Relaxed point defects in GaAgO2 (Pna21)

Each is one defect in a periodic cell, named by the atoms that it adds and removes. Nearby atoms may have rearranged, and its site needn't be the most stable one. Unless it was free, the lattice is the bulk crystal's, which may come from another functional.

One Ga vacancy (Ag16Ga15O32, charge -3), loosely relaxed in r2SCAN:
63
Lattice="-5.5295 -7.1612 5.5057 5.5295 -7.1612 5.5057 -5.5295 7.1612 5.5057" pbc="T T T"
O 0.532 -2.379 2.262
O -2.241 -1.265 2.308
Ga -0.484 -0.914 2.758
O -2.84 -2.941 4.569
O -0.347 -0.599 4.596
O -3.463 1.271 4.958
O -3.502 -5.803 5.07
O 2.099 -5.831 5.094
O -0.644 -4.847 5.053
Ag 0.049 -2.7 5.348
Ag 4.039 -7.043 5.454
Ga 0.369 -6.313 5.532
Ga -2.411 -4.471 5.539
Ga 3.036 -4.254 5.476
Ag -2.594 -0.831 5.513
Ga -5.162 0.838 5.536
Ga -2.454 2.741 5.504
Ag -5.018 -2.544 5.567
O -5.643 -6.572 7.35
O 0.184 -6.598 7.348
O 3.03 -4.169 7.33
O -2.777 2.963 7.296
O -2.374 -4.155 7.381
O -5.139 0.539 7.361
O 0.784 -2.479 7.596
O -7.516 -1.222 7.726
O -2.175 -8.371 7.807
Ag -3.381 -6.353 7.845
Ag -5.559 -4.491 7.79
O -2.022 -1.245 7.788
O 0.556 -9.618 7.869
O -4.774 -2.409 7.932
Ag 2.564 -6.274 8.082
Ga -3.221 -9.832 8.21
Ga -0.404 -8.107 8.248
Ga -0.214 -1.034 8.169
Ag -5.878 2.649 8.221
Ga 2.325 -9.912 8.255
Ag -0.147 -4.504 8.316
Ga -5.788 -0.905 8.314
Ag -2.802 0.9 8.287
Ga -2.99 -2.718 8.361
Ag -8.442 0.812 8.446
O 0.174 -0.885 9.929
O -3.245 -10.011 10.052
O -0.269 -7.743 10.069
O -8.414 -2.897 10.065
O -5.703 -0.638 10.119
O -2.915 -2.96 10.167
O -3.494 -5.953 10.426
O -0.75 -11.435 10.54
O -6.228 -4.762 10.606
O -0.734 -4.888 10.711
Ag 0.052 -2.843 10.774
Ag -2.552 -7.994 10.926
Ga -5.241 -6.255 10.949
Ag -8.555 -0.749 10.872
Ga -2.525 -4.515 11.038
Ag -5.204 -2.73 11.035
O -5.21 -6.66 12.757
O -2.657 -4.277 12.865
Ga -3.021 -9.843 13.749
Ag -5.64 -5.284 14.368

One Ga vacancy (Ag16Ga15O32, charge -2, atomic moments summing to 1 μB), relaxed in r2SCAN:
63
Lattice="-5.5295 -7.1612 5.5057 5.5295 -7.1612 5.5057 -5.5295 7.1612 5.5057" pbc="T T T"
O 0.553 -2.409 2.248
O -2.226 -1.27 2.301
Ga -0.469 -0.962 2.775
O -2.866 -2.948 4.562
O -0.349 -0.62 4.607
O -3.517 -5.795 5.033
O -0.646 -4.856 5.047
O -3.46 1.283 4.962
O 2.13 -5.842 5.093
Ag 0.083 -2.724 5.338
Ag 4.095 -6.996 5.468
Ga 0.387 -6.317 5.524
Ga -2.402 -4.456 5.531
Ga 3.036 -4.249 5.49
Ag -2.604 -0.835 5.493
Ga -5.163 0.834 5.524
Ga -2.436 2.75 5.492
Ag -5.041 -2.506 5.579
O 0.214 -6.593 7.343
O 3.004 -4.164 7.347
O -2.676 2.966 7.303
O -5.543 -6.624 7.359
O -2.393 -4.164 7.373
O -5.132 0.524 7.352
O 0.774 -2.46 7.596
O -2.188 -8.342 7.743
O -7.528 -1.214 7.745
Ag -5.65 -4.524 7.832
O -2.039 -1.239 7.806
O 0.535 -9.633 7.88
Ag -3.369 -6.271 7.884
O -4.798 -2.439 7.932
Ag 2.595 -6.288 8.085
Ga 2.314 -9.91 8.242
Ga -3.193 -9.83 8.185
Ga -0.415 -8.098 8.222
Ga -0.228 -1.02 8.16
Ag -2.796 0.913 8.247
Ag -5.883 2.633 8.206
Ag -0.147 -4.502 8.31
Ga -5.785 -0.913 8.316
Ga -3.005 -2.721 8.362
Ag -8.435 0.792 8.438
O 0.182 -0.885 9.926
O -3.193 -10.012 10.029
O -0.278 -7.74 10.046
O -8.435 -2.868 10.094
O -5.729 -0.632 10.122
O -2.931 -2.977 10.164
O -3.501 -5.97 10.427
O -6.225 -4.769 10.522
O -0.713 -11.483 10.644
O -0.743 -4.894 10.708
Ag 0.025 -2.851 10.758
Ag -2.54 -7.994 10.95
Ga -5.252 -6.26 10.947
Ag -8.635 -0.718 10.897
Ga -2.534 -4.527 11.041
Ag -5.202 -2.725 11.047
O -5.253 -6.615 12.775
O -2.675 -4.292 12.871
Ga -3.04 -9.829 13.772
Ag -5.636 -5.24 14.41

One interstitial O atom (Ag16Ga16O33, charge -2), loosely relaxed in r2SCAN:
65
Lattice="-5.5295 -7.1612 5.5057 5.5295 -7.1612 5.5057 -5.5295 7.1612 5.5057" pbc="T T T"
O 0.63 -2.475 2.194
O -2.159 -1.277 2.216
Ga -0.357 -0.957 2.594
O -0.25 -0.651 4.388
O -3.099 -2.892 4.543
O -3.47 1.238 4.926
O 2.056 -5.947 5.139
O -3.314 -5.706 5.109
O -0.664 -4.655 5.293
Ga -5.058 -6.264 5.378
Ga -2.379 2.671 5.399
Ga 3.147 -4.524 5.47
Ag 0.486 -2.554 5.474
Ga -5.229 0.929 5.469
Ga 0.293 -6.213 5.567
Ag -5.286 -2.786 5.583
Ag -2.576 -0.679 5.61
Ga -2.412 -4.121 5.753
O -1.696 -2.272 6.839
O -5.386 -6.627 7.164
O -2.546 2.921 7.22
O 3.192 -4.138 7.288
O -5.337 0.764 7.303
O 0.214 -6.619 7.376
O -3.06 -4.335 7.506
O 0.587 -9.63 7.777
O -2.106 -8.447 7.797
O 0.744 -2.558 7.836
O -4.764 -2.129 7.771
O -7.601 -1.149 7.779
Ag -2.942 -6.412 8.077
Ag 2.525 -6.241 8.097
Ag -5.554 -4.413 8.113
Ga -0.434 -1.109 8.133
Ga -3.137 -9.937 8.157
Ga 2.363 -9.926 8.239
Ag -0.471 -4.511 8.199
Ga -5.849 -0.742 8.242
Ag -2.953 0.943 8.191
Ga -0.341 -8.122 8.286
Ga -3.007 -2.569 8.281
Ag -5.983 2.681 8.478
O -2.148 -0.956 8.934
O -2.925 -10.232 9.965
O -0.229 -7.768 10.097
O -3.213 -3.158 10.075
O -8.374 -2.939 10.062
O -5.831 -0.48 10.072
O -0.653 -12.02 10.412
O -6.164 -4.852 10.441
O -0.712 -4.749 10.541
O -3.4 -6.121 10.596
Ag 0.216 -2.622 10.794
Ga -5.207 -6.377 10.872
Ag -5.32 -2.622 10.897
Ag -8.092 -0.744 10.916
Ag -2.488 -8.204 10.966
Ga -2.511 -4.55 10.992
Ag -2.245 -1.005 11.086
O -5.489 -6.759 12.651
O -2.591 -4.259 12.828
Ag -5.723 -4.673 13.587
Ga -3.003 -9.844 13.747
Ag -3.234 -6.301 13.847
O -5.064 -7.754 15.303

One interstitial O atom (Ag16Ga16O33, charge -1, atomic moments summing to 1 μB), loosely relaxed in r2SCAN:
65
Lattice="-5.5295 -7.1612 5.5057 5.5295 -7.1612 5.5057 -5.5295 7.1612 5.5057" pbc="T T T"
O 0.57 -2.412 2.194
Ga -0.403 -0.904 2.642
O -0.242 -0.653 4.446
O 2.396 -3.102 4.523
O -3.009 -2.929 4.543
O -3.486 1.252 4.905
O -3.401 -5.829 5.071
O -0.657 -4.763 5.083
O 2.117 -6.039 5.242
Ga -5.162 -6.261 5.427
Ga -2.406 2.682 5.431
Ga 0.309 -6.279 5.516
Ga 3.11 -4.512 5.497
Ag -5.258 -2.784 5.498
Ga -5.232 0.877 5.466
Ga -2.409 -4.342 5.567
Ag 0.303 -2.635 5.57
Ag -2.555 -0.573 5.631
O -1.534 -1.96 6.876
O -5.449 -6.543 7.231
O -2.628 2.947 7.248
O 0.083 -6.595 7.33
O 3.191 -4.137 7.31
O -5.251 0.679 7.298
O -2.667 -4.302 7.399
O 3.342 -8.39 7.679
O -4.695 -2.238 7.711
O 0.59 -9.569 7.777
O -2.183 -8.439 7.838
O -7.526 -1.178 7.765
O 0.794 -2.454 7.898
Ag 2.39 -6.206 8.093
Ga -3.221 -9.915 8.206
Ga 2.364 -9.883 8.24
Ag -3.11 -6.345 8.189
Ag -0.257 -4.457 8.167
Ag -5.544 -4.374 8.178
Ga -2.91 -2.593 8.179
Ga -0.395 -1.004 8.202
Ga -5.762 -0.83 8.224
Ag -2.89 0.986 8.168
Ga -0.416 -8.099 8.263
Ag -5.963 2.664 8.273
O -2.228 -0.914 8.918
O -3.097 -3.142 10.004
O 0.25 -0.648 9.966
O -0.246 -7.799 10.08
O -8.375 -2.928 10.088
O -5.757 -0.588 10.054
O -0.695 -11.991 10.41
O -6.183 -4.861 10.505
O -3.415 -6.109 10.578
O -0.709 -4.803 10.558
Ag 0.193 -2.725 10.803
Ga -5.211 -6.377 10.941
Ag -5.254 -2.707 10.891
Ag -2.51 -8.229 10.975
Ga -2.499 -4.558 10.979
Ag -2.313 -1.057 11.019
Ag -8.067 -0.784 10.953
O -5.361 -6.663 12.76
O -2.646 -4.222 12.798
Ag -5.741 -4.561 13.592
Ga -2.958 -9.838 13.77
Ag -3.111 -6.327 13.8

One interstitial Ag atom (Ag17Ga16O32, charge +1), loosely relaxed in r2SCAN:
65
Lattice="-5.5295 -7.1612 5.5057 5.5295 -7.1612 5.5057 -5.5295 7.1612 5.5057" pbc="T T T"
O 0.7 -2.265 2.155
O -2.068 -1.082 2.35
Ga -0.28 -0.796 2.703
O -0.04 -0.599 4.523
O -3.196 3.944 4.477
O -3.032 -2.896 4.566
O -3.513 -5.824 5.018
O -0.715 -4.843 4.995
O 2.088 -5.991 5.147
O -3.382 1.023 5.103
Ga -5.3 -6.193 5.439
Ag 0.137 -2.723 5.394
Ag -5.386 4.485 5.396
Ga 0.313 -6.274 5.547
Ga -2.439 -4.367 5.46
Ga 3.03 -4.448 5.452
Ag -5.337 -2.77 5.5
Ag -2.263 -0.968 5.541
Ga -5.161 0.832 5.533
Ga -2.459 2.549 5.484
Ag -2.763 -7.154 6.479
O -5.343 -6.43 7.277
O -2.482 -4.063 7.278
O 2.973 -4.144 7.268
O -2.511 2.986 7.275
O 0.108 -6.517 7.36
O -5.371 0.679 7.355
O 0.614 -2.293 7.716
O 0.739 -9.443 7.778
O -4.831 -2.328 7.777
O -7.631 -1.196 7.879
O -2.139 -1.063 7.872
O -2.068 -8.395 7.964
Ga -3.128 -9.88 8.215
Ag 2.413 -6.172 8.249
Ag -0.222 -4.398 8.224
Ag -5.899 -4.324 8.194
Ga -3.068 -2.599 8.243
Ga -5.828 -0.851 8.231
Ag -5.675 2.813 8.245
Ga 2.5 -9.756 8.261
Ga -0.298 -8.026 8.328
Ga -0.353 -0.819 8.264
Ag -3.129 1.017 8.33
Ag -3.39 -5.662 8.586
O -3.138 -10.162 10.036
O -2.839 -3.009 10.043
O -0.198 -7.822 10.145
O -5.541 -0.638 10.067
O -0.196 -0.58 10.079
O -0.763 -11.913 10.412
O -6.217 -4.858 10.488
O -0.581 -4.837 10.53
Ag -7.196 -1.862 10.545
O -3.361 -5.953 10.766
Ag -2.464 -8.153 10.99
Ga -5.173 -6.289 11.045
Ag -2.474 -0.913 11.029
Ga -2.289 -4.462 11.077
Ag -4.887 -3.044 11.108
O -5.33 -6.486 12.86
O -2.435 -4.094 12.874
Ag -5.702 -4.362 13.625
Ga -3.182 -9.843 13.68
Ag -3.001 -6.217 13.718

One interstitial Ga atom (Ag16Ga17O32, charge +3), relaxed in r2SCAN:
65
Lattice="-5.5295 -7.1612 5.5057 5.5295 -7.1612 5.5057 -5.5295 7.1612 5.5057" pbc="T T T"
O -1.985 -0.914 2.183
O 0.603 -2.376 2.311
Ga -0.217 -0.77 2.695
O -3.007 -2.762 4.458
O -0.111 -0.463 4.512
O -3.228 4.107 4.595
O -0.576 -4.566 4.87
O -3.498 1.151 4.936
O -3.191 -5.963 5.194
Ga -2.328 -4.23 5.252
Ga -5.081 -6.295 5.382
Ga 0.243 -6.118 5.419
O 2.071 -5.981 5.357
Ag -5.186 -2.698 5.37
Ag 0.413 -2.506 5.435
Ga -5.249 0.836 5.435
Ga 3.158 -4.505 5.497
Ga -2.543 2.641 5.472
Ag -5.465 4.404 5.501
Ag -2.37 -0.768 5.579
O -0.691 -6.393 7.094
Ga -2.738 -6.257 7.076
O -4.733 -6.59 7.248
O -2.608 -4.314 7.164
O -5.278 0.533 7.249
O 3.063 -4.065 7.3
O -2.527 2.922 7.3
O 0.745 -9.242 7.624
O -4.91 -2.459 7.732
O 0.656 -2.322 7.731
O -2.29 -8.277 7.776
O -2.134 -1.311 7.813
Ag -5.727 2.611 8.031
Ga 2.521 -9.556 8.139
Ga -0.416 -7.948 8.146
O -7.649 -1.126 8.071
Ga -3.181 -9.943 8.179
Ag 2.426 -6.107 8.183
Ag -5.845 -4.613 8.179
Ga -3.153 -2.806 8.182
Ag -0.177 -4.362 8.263
Ga -5.791 -0.919 8.253
Ga -0.388 -0.893 8.275
Ag -3.045 0.852 8.291
Ag -2.989 -7.093 9.442
O -2.877 -10.211 9.977
O -0.334 -7.766 9.962
O -3.043 -3.029 10.001
O -0.124 -0.653 10.089
O -5.602 -0.539 10.052
O -0.76 -4.871 10.476
O -6.311 -4.762 10.469
O -0.6 -12.006 10.556
Ag -7.649 -1.258 10.789
Ag -2.568 -0.935 10.791
Ag -5.253 -2.812 10.947
O -3.533 -5.858 10.985
Ga -5.353 -6.184 11.139
Ga -2.436 -4.379 11.074
Ag -2.158 -8.655 11.408
O -5.532 -6.455 12.948
O -2.495 -3.978 12.869
Ag -3.102 -6.143 13.615
Ag -5.694 -4.222 13.701
Ga -3.155 -9.836 13.806

One interstitial Ga atom (Ag16Ga17O32, charge +1), loosely relaxed in r2SCAN:
65
Lattice="-5.5295 -7.1612 5.5057 5.5295 -7.1612 5.5057 -5.5295 7.1612 5.5057" pbc="T T T"
O -2.061 -1.27 2.128
O 0.727 -2.333 2.218
Ga -0.324 -0.86 2.6
O -0.366 -0.497 4.415
O -2.907 -2.881 4.642
O -3.484 -5.974 4.895
O 1.983 -5.851 5.004
Ag 0.317 -2.586 4.977
O -3.564 1.243 5.031
Ga -5.256 -6.277 5.361
Ga 3.09 -4.426 5.419
Ga -2.5 2.724 5.449
Ag -5.37 4.467 5.391
Ga -2.636 -4.483 5.464
O -0.723 -4.599 5.603
Ag -5.257 -2.779 5.594
Ag -2.558 -0.747 5.628
Ga 0.303 -6.213 5.69
Ga -5.242 0.768 5.752
O -5.298 -6.537 7.181
O 3.036 -4.172 7.25
Ga -0.735 -3.577 7.336
O -2.557 2.95 7.272
O -2.677 -4.266 7.363
O 0.349 -6.568 7.499
O 0.823 -2.213 7.451
O -1.761 -1.866 7.61
O -5.158 0.638 7.582
O -2.018 -8.36 7.779
O -7.566 -1.153 7.83
O 0.696 -9.491 7.93
O -4.879 -2.283 7.929
Ag 2.773 -6.31 8.086
Ag -5.769 -4.463 8.09
Ga -0.256 -0.841 8.139
Ga -3.03 -9.847 8.173
Ag -2.874 0.803 8.234
Ag -5.809 2.785 8.189
Ga 2.462 -9.817 8.313
Ag -3.07 -6.39 8.255
Ga -0.311 -8.03 8.409
Ga -3.217 -2.788 8.413
Ga -5.872 -0.817 8.462
Ag 0.517 -4.801 8.947
O -2.942 -10.08 10.006
O -8.637 -2.98 9.981
O -0.29 -0.621 9.952
O -2.992 -2.958 10.215
O -0.281 -7.824 10.254
O -5.878 -0.498 10.274
O -0.707 -11.954 10.409
O -6.288 -4.687 10.396
O -3.542 -5.889 10.561
Ag -2.63 -0.772 10.819
Ga -5.332 -6.189 10.871
O -0.726 -4.877 10.927
Ag -2.629 -7.976 10.967
Ag -8.166 -0.931 11
Ga -2.506 -4.478 11.149
Ag -5.374 -2.66 11.128
O -5.649 -6.47 12.685
O -2.62 -4.233 12.98
Ag -3.206 -6.379 13.573
Ag -5.718 -4.385 13.583
Ga -3.026 -9.827 13.662

One interstitial Ga atom (Ag16Ga17O32, charge +2, atomic moments summing to 0.7 μB), loosely relaxed in r2SCAN:
65
Lattice="-5.5295 -7.1612 5.5057 5.5295 -7.1612 5.5057 -5.5295 7.1612 5.5057" pbc="T T T"
O -2.052 -1.268 2.138
O 0.739 -2.326 2.23
Ga -0.316 -0.854 2.607
O -0.358 -0.497 4.425
O -2.904 -2.894 4.65
O -3.462 -5.997 4.912
O 2.002 -5.859 5.001
Ag 0.331 -2.577 4.951
O -3.555 1.233 5.032
Ga -5.241 -6.284 5.369
Ga 3.111 -4.432 5.411
Ag -5.395 4.485 5.41
Ga -2.629 -4.497 5.464
Ga -2.497 2.715 5.451
O -0.702 -4.579 5.617
Ag -5.264 -2.767 5.582
Ag -2.566 -0.748 5.608
Ga 0.317 -6.206 5.677
Ga -5.242 0.776 5.737
O -5.288 -6.531 7.19
O 3.01 -4.188 7.244
Ga -0.766 -3.538 7.292
O -2.539 2.957 7.272
O -2.637 -4.271 7.376
O 0.332 -6.521 7.499
O 0.769 -2.292 7.516
O -1.784 -1.858 7.611
O -5.182 0.636 7.567
O -2.011 -8.347 7.77
O -7.595 -1.156 7.836
O 0.709 -9.472 7.922
O -4.903 -2.293 7.926
Ag 2.794 -6.315 8.083
Ag -5.774 -4.477 8.092
Ga -3.014 -9.84 8.171
Ga -0.277 -0.845 8.152
Ag -2.899 0.834 8.224
Ag -5.784 2.796 8.155
Ga 2.47 -9.815 8.32
Ag -3.083 -6.399 8.301
Ga -0.304 -8.014 8.397
Ga -3.239 -2.792 8.41
Ga -5.891 -0.816 8.455
Ag 0.507 -4.806 8.924
O -2.928 -10.083 10.007
O -8.683 -3.015 9.974
O -0.288 -0.623 9.96
O -0.284 -7.814 10.241
O -2.984 -2.956 10.206
O -5.876 -0.487 10.267
O -0.682 -11.953 10.416
O -6.281 -4.679 10.399
O -3.537 -5.895 10.597
Ag -2.649 -0.78 10.827
Ga -5.335 -6.187 10.881
O -0.719 -4.861 10.876
Ag -2.628 -7.982 10.95
Ag -8.15 -0.974 10.998
Ag -5.375 -2.661 11.139
Ga -2.502 -4.471 11.151
O -5.666 -6.484 12.692
O -2.598 -4.228 12.981
Ag -3.212 -6.363 13.585
Ag -5.702 -4.382 13.588
Ga -3.024 -9.843 13.664

O in place of one Ag atom (Ag15Ga16O33, charge +1), loosely relaxed in r2SCAN:
64
Lattice="-5.5295 -7.1612 5.5057 5.5295 -7.1612 5.5057 -5.5295 7.1612 5.5057" pbc="T T T"
O 0.675 -2.3 2.233
O -2.138 -1.167 2.496
Ga -0.334 -0.84 2.729
O -0.093 -0.562 4.52
O -2.999 -3.06 4.658
O -3.401 -6.086 5.091
O -3.391 1.142 5.051
O 2.18 -5.979 5.167
O -0.632 -4.8 5.178
Ag 0.183 -2.666 5.303
Ga -5.206 -6.305 5.363
Ga 3.192 -4.464 5.424
Ag -5.268 -2.655 5.398
Ga -2.397 2.657 5.43
Ag -5.262 4.453 5.439
Ga -2.425 -4.599 5.454
Ag -2.405 -0.927 5.467
Ga -5.156 0.858 5.536
Ga 0.396 -6.298 5.561
O -5.775 -6.48 7.15
O -2.551 2.978 7.251
O 0.249 -6.54 7.385
O -2.724 -4.169 7.387
O -5.245 0.575 7.368
O 0.707 -2.427 7.678
O -2.081 -8.37 7.786
Ag -5.625 -4.491 7.799
O -2.137 -1.257 7.813
O -7.669 -1.109 7.85
O 0.682 -9.517 7.887
O -4.955 -2.457 7.929
O -3.656 -5.034 8.075
Ga -3.082 -9.837 8.189
Ag 2.464 -6.147 8.209
Ga -0.336 -0.956 8.164
Ag -5.668 2.701 8.238
Ga 2.443 -9.863 8.335
Ga -0.367 -8.024 8.292
Ag -0.142 -4.465 8.311
Ga -5.912 -0.859 8.303
Ag -2.996 0.962 8.294
Ga -3.17 -2.594 8.459
O -3.011 -10.185 10.02
O -8.554 -3.043 9.997
O -0.172 -0.662 9.98
O -0.238 -7.767 10.119
O -5.661 -0.613 10.113
O -2.967 -2.952 10.223
O -0.591 -11.929 10.396
O -6.175 -4.779 10.373
O -0.626 -4.81 10.583
Ag -2.577 -8.098 10.883
O -3.362 -5.995 10.877
Ga -5.172 -6.216 10.967
Ag -7.971 -1.041 11.04
Ga -2.377 -4.48 11.089
Ag -5.344 -2.733 11.088
Ag -2.332 -0.919 11.175
O -2.181 -11.246 12.791
O -5.51 -6.566 12.764
O -2.394 -4.133 12.919
Ag -5.716 -4.448 13.546
Ga -3.048 -9.827 13.706
Ag -3.195 -6.195 13.672

O in place of one Ag atom (Ag15Ga16O33, charge -1), loosely relaxed in r2SCAN:
64
Lattice="-5.5295 -7.1612 5.5057 5.5295 -7.1612 5.5057 -5.5295 7.1612 5.5057" pbc="T T T"
O 0.662 -2.394 2.246
O -2.118 -1.203 2.523
Ga -0.297 -0.896 2.748
O -3.036 -3.172 4.621
O -0.117 -0.654 4.568
O -3.507 -6.201 4.824
O 2.085 -6.019 5.131
O -0.738 -4.931 5.119
O -3.405 1.071 5.122
Ga -5.249 -6.367 5.426
Ag 0.113 -2.804 5.392
Ga -2.437 2.616 5.423
Ag -5.269 4.459 5.431
Ga -2.546 -4.751 5.451
Ga 3.105 -4.507 5.456
Ag -2.409 -1.092 5.519
Ga -5.194 0.828 5.548
Ga 0.323 -6.365 5.585
Ag -5.293 -2.793 5.552
O -5.484 -6.601 7.222
O -3.067 -4.854 7.244
O -2.524 2.991 7.234
O 3.029 -4.16 7.265
O 0.276 -6.609 7.405
O -5.366 0.615 7.374
O -2.074 -3.706 7.481
O 0.662 -2.308 7.706
O -2.084 -8.404 7.81
O -7.636 -1.199 7.809
O 0.681 -9.529 7.872
O -4.847 -2.328 7.855
O -2.187 -0.99 7.875
Ag -5.601 -4.506 8.082
Ga -3.094 -9.866 8.204
Ga -0.37 -0.852 8.201
Ga 2.434 -9.896 8.327
Ga -0.371 -8.062 8.33
Ag 2.552 -6.173 8.268
Ag -0.003 -4.502 8.295
Ga -5.899 -0.877 8.306
Ag -3.154 1.089 8.32
Ag -5.755 2.707 8.332
Ga -3.111 -2.483 8.422
O -3.049 -10.212 10.024
O -8.566 -3.073 9.993
O -0.323 -0.693 10.034
O -5.745 -0.678 10.135
O -0.225 -7.839 10.157
O -3.039 -2.936 10.198
O -0.684 -12.015 10.44
O -6.208 -4.842 10.427
O -0.62 -4.823 10.573
O -3.376 -5.975 10.698
Ag -2.576 -8.111 10.903
Ga -5.16 -6.275 10.951
Ga -2.388 -4.472 10.995
Ag -5.366 -2.783 11.074
Ag -8.053 -1.034 11.077
Ag -2.46 -0.918 11.217
O -5.394 -6.52 12.774
O -2.429 -4.118 12.825
Ag -3.054 -6.222 13.557
Ag -5.732 -4.443 13.609
Ga -3.112 -9.848 13.691

O in place of one Ag atom (Ag15Ga16O33, charge -2, atomic moments summing to 1 μB), loosely relaxed in r2SCAN:
64
Lattice="-5.5295 -7.1612 5.5057 5.5295 -7.1612 5.5057 -5.5295 7.1612 5.5057" pbc="T T T"
O -2.105 -1.223 2.159
O 0.619 -2.432 2.368
Ga -0.354 -0.902 2.702
O -2.885 -3.016 4.412
O -0.431 -0.559 4.529
O -3.368 -6.018 4.92
O -0.6 -4.838 4.887
O 2.159 -6.076 5.023
O -3.552 1.329 5.017
Ag -5.293 -2.865 5.328
Ag 0.294 -2.637 5.32
Ga -5.106 -6.355 5.438
Ga -2.391 -4.515 5.378
Ag -2.743 -0.881 5.403
Ga -2.485 2.769 5.433
Ga 0.372 -6.333 5.471
Ga 3.122 -4.567 5.47
Ga -5.334 0.967 5.5
O -6.133 2.661 6.131
O -2.43 -4.152 7.145
O -5.324 -6.625 7.229
O 0.251 -6.429 7.287
O 2.939 -4.18 7.27
O -5.212 0.474 7.333
O -2.522 3.063 7.256
O 0.623 -2.363 7.666
O -4.936 -2.521 7.8
O -7.656 -1.163 7.798
O -2.197 -1.226 7.782
O 0.547 -9.231 7.875
O -2.172 -8.255 7.921
Ga 2.296 -9.782 8.139
Ga -3.135 -2.802 8.121
Ag -3.037 0.977 8.132
Ga -3.103 -9.797 8.227
Ag -5.839 -4.647 8.166
Ga -5.857 -0.978 8.23
Ga -0.424 -0.888 8.16
Ag -6.079 2.552 8.248
Ag 2.476 -6.33 8.263
Ag -0.292 -4.241 8.393
Ga -0.494 -7.676 8.467
O -1.094 -5.791 9.59
O -2.889 -3.176 9.911
O -2.964 -10.252 10.028
O -8.58 -2.906 10.005
O -0.135 -0.667 9.974
O -5.712 -0.676 10.06
O 0.009 -7.942 10.271
O -0.647 -12.064 10.504
O -6.247 -4.737 10.49
O -3.51 -6.156 10.724
Ga -2.378 -4.701 10.844
Ag -2.565 -1.105 10.848
Ag -2.54 -8.148 10.861
Ag 0.088 -2.642 10.866
Ga -5.305 -6.262 10.979
Ag -5.114 -2.73 11.126
Ag -7.881 -0.956 11.148
O -3.146 -4.122 12.578
O -5.531 -6.497 12.807
Ag -3.062 -6.173 13.547
Ag -5.76 -4.272 13.64
Ga -3.123 -9.824 13.681

O in place of one Ga atom (Ag16Ga15O33, charge +1, atomic moments summing to 1.9 μB), loosely relaxed in r2SCAN:
64
Lattice="-5.5295 -7.1612 5.5057 5.5295 -7.1612 5.5057 -5.5295 7.1612 5.5057" pbc="T T T"
O 0.675 -2.295 2.201
Ga -0.431 -0.886 2.617
O -0.319 -0.525 4.419
O -2.843 -2.977 4.524
O 2.171 -6.092 5.109
O -0.41 -4.694 5.103
O -3.466 1.243 5.125
O -3.117 -5.928 5.191
Ag 0.445 -2.522 5.233
Ag -2.603 -0.871 5.37
Ga 0.371 -6.325 5.532
Ga -2.177 -4.383 5.533
Ag -5.078 -2.706 5.494
Ga -2.435 2.726 5.52
Ga 3.004 -4.536 5.61
Ga -5.227 0.855 5.59
O -5.844 -6.25 5.868
O -5.564 -6.312 7.342
O -2.459 -4.094 7.342
O -2.545 3.003 7.338
O 0.21 -6.588 7.355
O 2.972 -4.283 7.423
O -5.301 0.659 7.419
O 0.715 -2.547 7.532
O 3.373 -8.434 7.614
O -2.151 -8.308 7.773
O -4.819 -2.243 7.827
O -7.674 -1.198 7.793
O -2.035 -1.175 7.785
O 0.579 -9.605 7.915
Ag -3.119 -6.222 7.93
Ga -0.215 -1.035 8.039
Ga 2.39 -9.9 8.198
Ga -3.108 -9.812 8.241
Ag -5.857 2.788 8.21
Ga -0.388 -8.057 8.293
Ag 2.413 -6.391 8.343
Ag -0.231 -4.516 8.32
Ag -5.79 -4.224 8.3
Ga -3.067 -2.634 8.286
Ga -5.941 -0.825 8.301
Ag -2.967 0.904 8.255
O 0.38 -0.851 9.793
O -2.743 -10.22 10.035
O -0.245 -7.784 10.133
O -8.497 -2.929 10.082
O -2.918 -2.897 10.13
O -5.914 -0.595 10.145
O -3.459 -5.931 10.336
O -6.205 -4.737 10.573
O -0.717 -4.82 10.656
Ag 0.137 -2.805 10.678
Ag -1.908 -0.835 10.726
Ag -8.356 -0.837 10.755
Ga -5.196 -6.244 10.879
O -0.623 -12.079 10.979
Ag -2.556 -8.009 11.019
Ga -2.513 -4.497 11.018
Ag -5.227 -2.643 11.005
O -5.246 -6.611 12.694
O -2.704 -4.326 12.857
Ga -3.093 -9.879 13.726
Ag -5.988 -4.506 13.906
Ag -3.717 -6.115 14.198

O in place of one Ga atom (Ag16Ga15O33, charge +3, atomic moments summing to 1.9 μB), loosely relaxed in r2SCAN:
64
Lattice="-5.5295 -7.1612 5.5057 5.5295 -7.1612 5.5057 -5.5295 7.1612 5.5057" pbc="T T T"
O 0.64 -2.451 2.168
Ga -0.46 -1.058 2.579
O -0.197 -0.48 4.311
O -2.995 -2.985 4.544
O -3.336 1.213 5.113
O 2.147 -5.902 5.152
O -0.548 -4.668 5.182
Ag -5.214 4.34 5.346
Ga -2.389 -4.498 5.402
Ag 0.125 -2.492 5.429
Ag -2.478 -0.94 5.376
Ga 2.989 -4.295 5.542
Ga -5.099 0.836 5.543
Ga -2.363 2.749 5.527
Ga 0.369 -6.218 5.613
Ag -5.234 -2.638 5.71
O -5.41 -6.751 6.859
O -2.678 -4.254 7.231
O 0.217 -6.59 7.42
O 2.983 -4.115 7.385
O -5.225 0.566 7.381
O -2.449 2.993 7.377
O 3.305 -8.436 7.684
O 0.533 -9.684 7.833
O -2.133 -8.358 7.839
O -2.092 -1.188 7.795
O -4.852 -2.413 7.949
O -7.588 -1.167 7.874
Ag -5.806 -4.629 8.035
O 0.682 -2.311 7.959
Ga 2.32 -9.917 8.224
Ag -3.013 -6.269 8.162
Ag -0.244 -4.458 8.237
Ga -3.045 -2.736 8.22
Ga -0.338 -0.826 8.163
Ga -3.145 -9.863 8.267
Ga -0.325 -8.114 8.321
Ag 2.543 -6.262 8.26
Ag -2.995 0.937 8.262
Ag -5.751 2.624 8.317
Ga -5.792 -0.879 8.369
O -2.779 -2.961 10.043
O -3.2 -9.998 10.119
O -8.627 1.112 10.118
O -0.185 -7.836 10.154
O -8.472 -2.857 10.208
O -5.76 -0.557 10.19
O -0.382 -0.683 10.309
O -3.4 -5.947 10.433
O -6.151 -4.697 10.438
O -0.763 -11.443 10.451
O -0.617 -4.872 10.601
Ag -2.769 -0.882 10.812
O 0.028 -13.81 10.95
Ga -5.195 -6.207 10.864
Ga -2.377 -4.489 10.978
Ag -5.181 -2.658 11.02
Ag -2.489 -7.964 11.106
Ag -7.982 -0.549 11.252
O -5.273 -6.519 12.726
O -2.629 -4.271 12.815
Ag -2.773 -6.294 13.532
Ga -3.071 -9.818 13.887
Ag -5.903 -4.791 13.987
